Relaxed structures: F-43m GaSb(110) on Fm-3m Mg2Sn(110)

4 cells of GaSb(110) on 3 of Mg2Sn(110), with [1-10] along [1-1-2]; the film is strained by −4.5% and −4.5% in the plane and +3.2% along its normal. The learned potential PET-MAD placed the film on the substrate, for up to three pairs of terminations. DFT then relaxed up to 6 Å on each side of the interface, with the rest of the substrate held and the rest of the film rigid, and the same atoms of each slab alone.

The interface (44 Ga, 60 Mg, 44 Sb and 30 Sn atoms), relaxed in r2SCAN+rVV10:
178
Lattice="4.7641 6.7374 0 -9.5282 6.7374 0 0 0 60.48" pbc="T T F"
Sn -2.38 3.37 6.989
Sn -7.144 10.107 6.989
Sn -2.38 10.107 6.989
Mg 0.003 1.825 7.274
Mg -4.761 4.908 7.275
Mg 0.003 4.908 7.275
Mg -4.761 8.563 7.274
Mg 0.003 8.563 7.274
Mg -4.761 11.646 7.275
Sn -0.001 0 9.484
Mg -2.381 1.732 9.457
Mg -2.379 5.004 9.454
Mg 2.385 5.004 9.454
Sn -4.766 6.738 9.484
Sn -0.001 6.738 9.484
Mg -7.146 8.47 9.457
Mg -2.381 8.47 9.457
Mg -2.379 11.741 9.454
Mg 0 1.684 11.88
Sn -2.382 3.369 11.88
Sn 2.382 3.369 11.88
Mg -4.764 5.053 11.88
Mg 0 5.053 11.88
Mg -4.764 8.422 11.88
Mg 0 8.422 11.88
Sn -2.382 10.106 11.88
Mg -4.764 11.79 11.88
Sn 0 0 14.262
Mg -2.382 1.684 14.262
Mg -7.146 5.053 14.262
Mg -2.382 5.053 14.262
Mg 2.382 5.053 14.262
Sn -4.764 6.737 14.262
Sn 0 6.737 14.262
Mg -7.146 8.422 14.262
Mg -2.382 8.422 14.262
Mg 0 1.684 16.644
Sn -2.382 3.369 16.644
Sn 2.382 3.369 16.644
Mg -4.764 5.053 16.644
Mg 0 5.053 16.644
Mg -4.764 8.422 16.644
Mg 0 8.422 16.644
Sn -2.382 10.106 16.644
Mg -4.764 11.79 16.644
Sn 0 0 19.026
Mg -2.382 1.684 19.026
Mg -7.146 5.053 19.026
Mg -2.382 5.053 19.026
Mg 2.382 5.053 19.026
Sn -4.764 6.737 19.026
Sn 0 6.737 19.026
Mg -7.146 8.422 19.026
Mg -2.382 8.422 19.026
Mg 0 1.684 21.408
Sn -2.382 3.369 21.408
Sn 2.382 3.369 21.408
Mg -4.764 5.053 21.408
Mg 0 5.053 21.408
Mg -4.764 8.422 21.408
Mg 0 8.422 21.408
Sn -2.382 10.106 21.408
Mg -4.764 11.79 21.408
Sn 0 0 23.79
Mg -2.382 1.684 23.79
Mg -7.146 5.053 23.79
Mg -2.382 5.053 23.79
Mg 2.382 5.053 23.79
Sn -4.764 6.737 23.79
Sn 0 6.737 23.79
Mg -7.146 8.422 23.79
Mg -2.382 8.422 23.79
Mg 0.103 1.721 26.13
Sn -2.36 3.328 26.129
Mg -4.737 4.98 26.097
Mg -0.029 8.476 26.096
Sn -2.394 10.103 26.09
Mg -0.006 5.017 26.159
Mg -4.82 8.437 26.228
Mg -4.746 11.788 26.178
Sn 2.407 3.438 26.252
Mg -6.982 5.201 28.29
Sn -0.123 6.779 28.372
Mg 2.386 8.321 28.414
Sn -4.477 6.632 28.477
Sn -9.395 6.777 28.477
Mg -2.353 8.563 28.548
Mg -2.305 4.821 28.652
Mg 2.543 5.192 28.91
Mg -7.715 9.01 28.926
Ga -5.694 10.057 30.62
Sb -3.038 10.369 30.722
Ga -2.9 3.046 30.759
Sb -0.235 3.591 30.807
Ga -8.126 6.281 30.822
Sb -5.683 7.354 30.909
Ga -0.473 6.198 30.996
Sb 1.946 7.113 31.098
Sb -4.132 3.796 32.976
Ga -4.362 6.379 33.032
Sb -1.877 7.114 33.02
Ga -1.832 9.702 32.982
Sb -6.484 10.517 33.148
Ga 0.601 2.951 33.208
Sb -8.918 7.105 33.206
Ga 2.943 6.337 33.401
Ga -3.094 3.05 35.309
Ga -0.761 6.352 35.303
Sb -2.908 10.467 35.301
Sb -0.62 3.776 35.361
Ga -7.763 6.299 35.407
Sb -5.34 7.147 35.351
Sb 1.673 7.211 35.443
Ga -5.38 9.726 35.379
Ga 0.518 2.986 37.588
Sb -4.182 3.782 37.588
Ga -4.246 6.355 37.588
Ga 2.9 6.355 37.588
Sb -8.946 7.151 37.588
Sb -1.8 7.151 37.588
Ga -1.864 9.723 37.588
Sb -6.564 10.519 37.588
Ga -3.055 2.986 39.817
Sb -0.609 3.782 39.817
Ga -7.819 6.355 39.817
Ga -0.673 6.355 39.817
Sb -5.373 7.151 39.817
Sb 1.773 7.15 39.817
Ga -5.437 9.723 39.817
Sb -2.991 10.519 39.817
Ga 0.518 2.986 42.047
Sb -4.182 3.782 42.046
Ga -4.246 6.355 42.047
Ga 2.9 6.355 42.047
Sb -8.946 7.151 42.046
Sb -1.8 7.151 42.046
Ga -1.864 9.723 42.047
Sb -6.564 10.519 42.046
Ga -3.055 2.986 44.276
Sb -0.609 3.782 44.275
Ga -7.819 6.355 44.276
Ga -0.673 6.355 44.276
Sb -5.373 7.151 44.275
Sb 1.773 7.15 44.275
Ga -5.437 9.723 44.276
Sb -2.991 10.519 44.275
Ga 0.518 2.986 46.505
Sb -4.182 3.782 46.504
Ga -4.246 6.355 46.505
Ga 2.9 6.355 46.505
Sb -8.946 7.151 46.504
Sb -1.8 7.151 46.504
Ga -1.864 9.723 46.505
Sb -6.564 10.519 46.504
Ga -3.035 2.974 48.699
Ga -7.799 6.343 48.699
Ga -0.653 6.343 48.699
Ga -5.417 9.711 48.699
Sb -0.583 3.766 48.768
Sb -5.347 7.135 48.768
Sb 1.799 7.135 48.768
Sb -2.965 10.503 48.768
Sb -4.177 3.781 50.907
Sb -8.941 7.15 50.907
Sb -1.795 7.15 50.907
Sb -6.559 10.519 50.907
Ga 0.5 2.999 51.085
Ga -4.264 6.368 51.085
Ga 2.882 6.368 51.085
Ga -1.882 9.737 51.085
Ga -2.648 2.691 52.689
Ga -7.413 6.06 52.689
Ga -0.266 6.06 52.689
Ga -5.03 9.429 52.689
Sb -0.394 3.625 53.519
Sb -5.158 6.994 53.519
Sb 1.988 6.994 53.519
Sb -2.776 10.362 53.519

The strained slab of F-43m GaSb(110) alone (44 Ga and 44 Sb atoms), relaxed in r2SCAN+rVV10:
88
Lattice="4.7641 6.7374 0 -9.5282 6.7374 0 0 0 36" pbc="T T F"
Sb -0.353 3.619 6.512
Sb -5.117 6.988 6.512
Sb 2.029 6.988 6.512
Sb -2.735 10.356 6.512
Ga -2.613 2.69 7.343
Ga -7.377 6.059 7.343
Ga -0.231 6.059 7.343
Ga -4.995 9.428 7.343
Ga 0.535 2.993 8.953
Ga -4.229 6.362 8.953
Ga 2.917 6.362 8.953
Ga -1.847 9.73 8.953
Sb -4.14 3.772 9.139
Sb -8.904 7.141 9.139
Sb -1.758 7.141 9.139
Sb -6.522 10.51 9.139
Ga -2.991 2.96 11.348
Sb -0.538 3.752 11.268
Ga -7.755 6.329 11.349
Ga -0.609 6.329 11.349
Sb -5.302 7.121 11.268
Sb 1.844 7.121 11.268
Ga -5.373 9.698 11.349
Sb -2.92 10.489 11.268
Ga 0.562 2.975 13.541
Sb -4.138 3.771 13.541
Ga -4.202 6.344 13.541
Ga 2.944 6.344 13.541
Sb -8.902 7.139 13.541
Sb -1.756 7.139 13.541
Ga -1.82 9.712 13.541
Sb -6.52 10.508 13.541
Ga -3.011 2.975 15.77
Sb -0.565 3.771 15.77
Ga -7.775 6.344 15.77
Ga -0.629 6.344 15.77
Sb -5.329 7.139 15.77
Sb 1.817 7.139 15.77
Ga -5.393 9.712 15.77
Sb -2.947 10.508 15.77
Ga 0.562 2.975 18
Sb -4.138 3.771 17.999
Ga -4.202 6.344 18
Ga 2.944 6.344 18
Sb -8.902 7.139 17.999
Sb -1.756 7.139 17.999
Ga -1.82 9.712 18
Sb -6.52 10.508 17.999
Ga -3.011 2.975 20.229
Sb -0.565 3.771 20.228
Ga -7.775 6.344 20.229
Ga -0.629 6.344 20.229
Sb -5.329 7.139 20.228
Sb 1.817 7.139 20.228
Ga -5.393 9.712 20.229
Sb -2.947 10.508 20.228
Ga 0.562 2.975 22.458
Sb -4.138 3.771 22.457
Ga -4.202 6.344 22.458
Ga 2.944 6.344 22.458
Sb -8.902 7.139 22.457
Sb -1.756 7.139 22.457
Ga -1.82 9.712 22.458
Sb -6.52 10.508 22.457
Ga -2.991 2.963 24.652
Sb -0.539 3.755 24.721
Ga -7.756 6.332 24.652
Ga -0.61 6.332 24.652
Sb -5.303 7.124 24.721
Sb 1.843 7.124 24.721
Ga -5.374 9.7 24.652
Sb -2.921 10.492 24.721
Sb -4.133 3.77 26.86
Sb -8.897 7.139 26.86
Sb -1.751 7.139 26.86
Sb -6.515 10.508 26.86
Ga 0.543 2.988 27.038
Ga -4.221 6.357 27.038
Ga 2.925 6.357 27.038
Ga -1.839 9.726 27.038
Ga -2.605 2.68 28.641
Ga -7.369 6.049 28.641
Ga -0.223 6.049 28.641
Ga -4.987 9.418 28.641
Sb -0.35 3.614 29.472
Sb -5.114 6.982 29.472
Sb 2.032 6.982 29.472
Sb -2.732 10.351 29.472
